Relaxed structures: I4/mmm Th2N2Te(101) on F-43m GaAs(110)

4 cells of Th2N2Te(101) on 5 of GaAs(110), with [11-1] along [1-1-2]; the film is strained by +3.9% and −3.3% in the plane and +0.1% along its normal. The learned potential PET-MAD placed the film on the substrate, for up to three pairs of terminations. DFT then relaxed up to 6 Å on each side of the interface, with the rest of the substrate held and the rest of the film rigid, and the same atoms of each slab alone.

The interface (60 As, 60 Ga, 40 N, 20 Te and 40 Th atoms), relaxed in r2SCAN+rVV10:
220
Lattice="3.9949 5.6497 0 -11.9848 11.2994 0 0 0 57.6" pbc="T T F"
As -0.008 1.229 7.278
As -4.003 6.878 7.278
As -0.008 6.878 7.278
As -7.998 12.528 7.278
As -4.003 12.528 7.278
Ga -2.005 2.421 7.947
Ga -6 8.071 7.947
Ga -2.005 8.071 7.947
Ga -9.995 13.72 7.947
Ga -6 13.72 7.947
Ga -0.001 0.015 9.431
Ga -3.996 5.665 9.431
Ga -0.001 5.665 9.431
Ga -7.991 11.314 9.431
Ga -3.996 11.314 9.431
As -2 4.246 9.531
As 1.995 4.246 9.531
As -9.99 9.896 9.531
As -5.995 9.896 9.531
As -2 9.896 9.531
As -0.001 1.387 11.497
Ga -1.998 2.811 11.529
As -3.996 7.037 11.497
As -0.001 7.037 11.497
Ga -5.992 8.46 11.529
Ga -1.998 8.46 11.529
As -7.991 12.686 11.497
As -3.996 12.687 11.497
Ga -9.987 14.11 11.529
Ga -5.992 14.11 11.529
Ga 0 0 13.511
As -1.997 4.237 13.511
As 1.998 4.237 13.511
Ga -3.995 5.65 13.511
Ga 0 5.65 13.511
As -9.987 9.887 13.511
As -5.992 9.887 13.511
As -1.997 9.887 13.511
Ga -7.99 11.299 13.511
Ga -3.995 11.299 13.511
As 0 1.412 15.508
Ga -1.997 2.825 15.508
Ga 1.998 2.825 15.508
As -3.995 7.062 15.508
As 0 7.062 15.508
Ga -5.992 8.475 15.508
Ga -1.997 8.475 15.508
As -7.99 12.712 15.508
As -3.995 12.712 15.508
Ga -5.992 14.124 15.508
Ga 0 0 17.506
As -1.997 4.237 17.506
As 1.998 4.237 17.506
Ga -3.995 5.65 17.506
Ga 0 5.65 17.506
As -9.987 9.887 17.506
As -5.992 9.887 17.506
As -1.997 9.887 17.506
Ga -7.99 11.299 17.506
Ga -3.995 11.299 17.506
As 0 1.412 19.503
Ga -1.997 2.825 19.503
Ga 1.998 2.825 19.503
As -3.995 7.062 19.503
As 0 7.062 19.503
Ga -5.992 8.475 19.503
Ga -1.997 8.475 19.503
As -7.99 12.712 19.503
As -3.995 12.712 19.503
Ga -5.992 14.124 19.503
Ga 0 0 21.501
As -1.997 4.237 21.501
As 1.998 4.237 21.501
Ga -3.995 5.65 21.501
Ga 0 5.65 21.501
As -9.987 9.887 21.501
As -5.992 9.887 21.501
As -1.997 9.887 21.501
Ga -7.99 11.299 21.501
Ga -3.995 11.299 21.501
As 0 1.412 23.498
Ga -1.997 2.825 23.498
Ga 1.998 2.825 23.498
As -3.995 7.062 23.498
As 0 7.062 23.498
Ga -5.992 8.475 23.498
Ga -1.997 8.475 23.498
As -7.99 12.712 23.498
As -3.995 12.712 23.498
Ga -5.992 14.124 23.498
Ga -0.003 5.629 25.45
Ga -7.953 16.892 25.445
As 2.004 4.218 25.488
As -2.023 4.257 25.453
Ga -4.047 5.667 25.496
As -9.973 9.817 25.543
As -6.012 9.847 25.533
As -2.061 9.918 25.485
Ga -7.988 11.268 25.498
Ga -4.061 11.366 25.61
As 0.029 1.413 27.415
Ga -1.989 2.773 27.368
As -0.077 7.169 27.36
As -4.093 7.128 27.487
Ga -2.113 8.583 27.531
Ga -9.927 14.075 27.464
Ga -6.174 8.477 27.596
As -7.952 12.652 27.561
Ga -5.904 14.053 27.592
As -4.027 12.513 27.792
Ga -0.054 5.384 28.907
Ga -4.1 5.251 28.991
Ga -7.973 16.611 29.048
Ga -7.994 10.918 29.316
As -2.021 4.087 29.403
As 1.939 4.189 29.459
As -10.05 9.71 29.718
As -6.143 9.472 29.84
As -1.944 9.539 29.769
Ga -4.108 10.785 30.164
N -4.07 11.5 31.934
Th -5.873 13.085 32.221
Th -5.653 5.967 32.288
Th -1.744 4.451 32.419
N -8.095 12.75 32.392
Th -9.844 14.32 32.358
N -0.107 2.856 32.571
N -4.053 4.408 32.553
Te 0.891 6.051 33.444
Te -3.102 7.538 33.453
Te -7.131 15.898 33.52
Te -7.118 8.835 33.588
N -2.1 10.927 34.339
N -5.967 12.276 34.309
N -2.044 3.747 34.502
N -10.006 13.608 34.468
Th -0.397 9.173 34.619
Th -4.384 10.611 34.612
Th -8.353 11.951 34.594
Th -0.394 2.042 34.688
Th 2.512 3.872 36.11
Th -1.48 5.308 36.124
Th -5.487 6.743 36.112
Th -5.491 13.792 36.101
N 0.156 3.588 36.392
N -3.877 5.023 36.367
N -3.872 12.022 36.352
N -7.816 13.436 36.36
Te 1.246 6.997 37.361
Te -2.749 8.409 37.361
Te -6.744 9.821 37.361
Te -10.739 11.234 37.361
N 2.324 3.384 38.343
N -1.671 4.797 38.343
N -5.666 6.209 38.343
N -5.666 13.271 38.343
Th -0.016 3.112 38.661
Th -4.011 4.524 38.661
Th -4.011 11.586 38.661
Th -8.006 12.999 38.661
Th 2.853 4.968 39.976
Th -1.142 6.38 39.976
Th -5.137 7.793 39.976
Th -9.132 9.205 39.976
N 0.514 4.692 40.29
N -3.481 6.104 40.29
N -7.476 7.517 40.29
N -7.476 14.579 40.29
Te -2.392 2.481 41.274
Te -2.392 9.543 41.274
Te -6.387 10.956 41.274
Te -10.382 12.368 41.274
N 2.681 4.519 42.256
N -1.314 5.931 42.256
N -5.309 7.344 42.256
N -5.309 14.406 42.256
Th 0.34 4.246 42.573
Th -3.655 5.658 42.573
Th -3.655 12.721 42.573
Th -7.65 14.133 42.573
Th 3.21 6.102 43.889
Th -0.785 7.515 43.889
Th -4.78 8.927 43.889
Th -8.775 10.339 43.889
N 0.87 5.826 44.203
N -3.125 7.239 44.203
N -7.119 8.651 44.203
N -7.119 15.713 44.203
Te -2.036 3.615 45.187
Te -2.036 10.678 45.187
Te -6.031 12.09 45.187
Te -10.025 13.502 45.187
N 3.043 5.602 46.158
N -0.951 7.014 46.158
N -4.946 8.427 46.158
N -8.941 9.839 46.158
Th 0.672 5.292 46.388
Th -3.323 6.704 46.388
Th -7.318 8.117 46.388
Th -7.318 15.179 46.388
Th -0.422 1.446 47.923
Th -0.422 8.508 47.923
Th -4.417 9.92 47.923
Th -8.412 11.333 47.923
N 1.216 6.779 48.123
N -2.779 8.192 48.123
N -6.774 9.604 48.123
N -10.769 11.017 48.123
Te -1.703 4.474 49.187
Te -5.698 5.886 49.187
Te -5.698 12.948 49.187
Te -9.693 14.361 49.187
N 3.288 6.261 50.06
N -0.707 7.674 50.06
N -4.702 9.086 50.06
N -8.697 10.499 50.06
Th 0.998 6.159 50.168
Th -2.997 7.571 50.168
Th -6.992 8.983 50.168
Th -10.987 10.396 50.168

The strained slab of I4/mmm Th2N2Te(101) alone (40 N, 20 Te and 40 Th atoms), relaxed in r2SCAN+rVV10:
100
Lattice="3.9949 5.6497 0 -11.9848 11.2994 0 0 0 32" pbc="T T F"
Th -1.902 4.284 7.091
Th -5.897 5.696 7.091
Th -5.897 12.758 7.091
Th -9.892 14.171 7.091
N -0.203 2.743 7.216
N -4.198 4.156 7.216
N -4.198 11.218 7.216
N -8.193 12.63 7.216
Te 0.794 5.872 8.173
Te -3.201 7.284 8.173
Te -7.196 8.696 8.173
Te -7.196 15.758 8.173
N -2.129 3.633 9.152
N -2.129 10.696 9.152
N -6.124 12.108 9.152
N -10.119 13.52 9.152
Th -0.487 1.923 9.358
Th -0.487 8.985 9.358
Th -4.482 10.398 9.358
Th -8.477 11.81 9.358
Th 2.412 3.75 10.846
Th -1.583 5.163 10.846
Th -5.578 6.575 10.846
Th -5.578 13.637 10.846
N 0.05 3.432 11.104
N -3.945 4.845 11.104
N -3.945 11.907 11.104
N -7.94 13.319 11.104
Te 1.149 6.844 12.089
Te -2.846 8.256 12.089
Te -6.841 9.668 12.089
Te -10.836 11.081 12.089
N 2.227 3.232 13.07
N -1.768 4.644 13.07
N -5.763 6.056 13.07
N -5.763 13.119 13.07
Th -0.113 2.959 13.388
Th -4.108 4.371 13.388
Th -4.108 11.433 13.388
Th -8.103 12.846 13.388
Th 2.756 4.815 14.704
Th -1.239 6.228 14.704
Th -5.234 7.64 14.704
Th -9.229 9.052 14.704
N 0.417 4.539 15.017
N -3.578 5.951 15.017
N -7.573 7.364 15.017
N -7.573 14.426 15.017
Te 1.506 7.978 16.001
Te -2.489 9.391 16.001
Te -6.484 10.803 16.001
Te -10.479 12.215 16.001
N 2.584 4.366 16.983
N -1.411 5.779 16.983
N -5.406 7.191 16.983
N -5.406 14.253 16.983
Th 0.243 4.093 17.3
Th -3.752 5.506 17.3
Th -3.752 12.568 17.3
Th -7.747 13.98 17.3
Th 3.113 5.95 18.616
Th -0.882 7.362 18.616
Th -4.877 8.774 18.616
Th -8.872 10.187 18.616
N 0.773 5.673 18.93
N -3.222 7.086 18.93
N -7.217 8.498 18.93
N -7.217 15.56 18.93
Te -2.133 3.463 19.914
Te -2.133 10.525 19.914
Te -6.128 11.937 19.914
Te -10.123 13.35 19.914
N 2.946 5.449 20.885
N -1.049 6.862 20.885
N -5.043 8.274 20.885
N -9.039 9.687 20.885
Th 0.575 5.139 21.115
Th -3.42 6.552 21.115
Th -7.415 7.964 21.115
Th -7.415 15.026 21.115
Th -0.519 1.293 22.65
Th -0.519 8.355 22.65
Th -4.514 9.767 22.65
Th -8.509 11.18 22.65
N 1.119 6.626 22.85
N -2.876 8.039 22.85
N -6.871 9.451 22.85
N -10.866 10.864 22.85
Te -1.801 4.321 23.914
Te -5.795 5.733 23.914
Te -5.795 12.796 23.914
Te -9.79 14.208 23.914
N 3.191 6.109 24.787
N -0.804 7.521 24.787
N -4.799 8.933 24.787
N -8.794 10.346 24.787
Th 0.901 6.006 24.895
Th -3.094 7.418 24.895
Th -7.089 8.83 24.895
Th -7.089 15.893 24.895
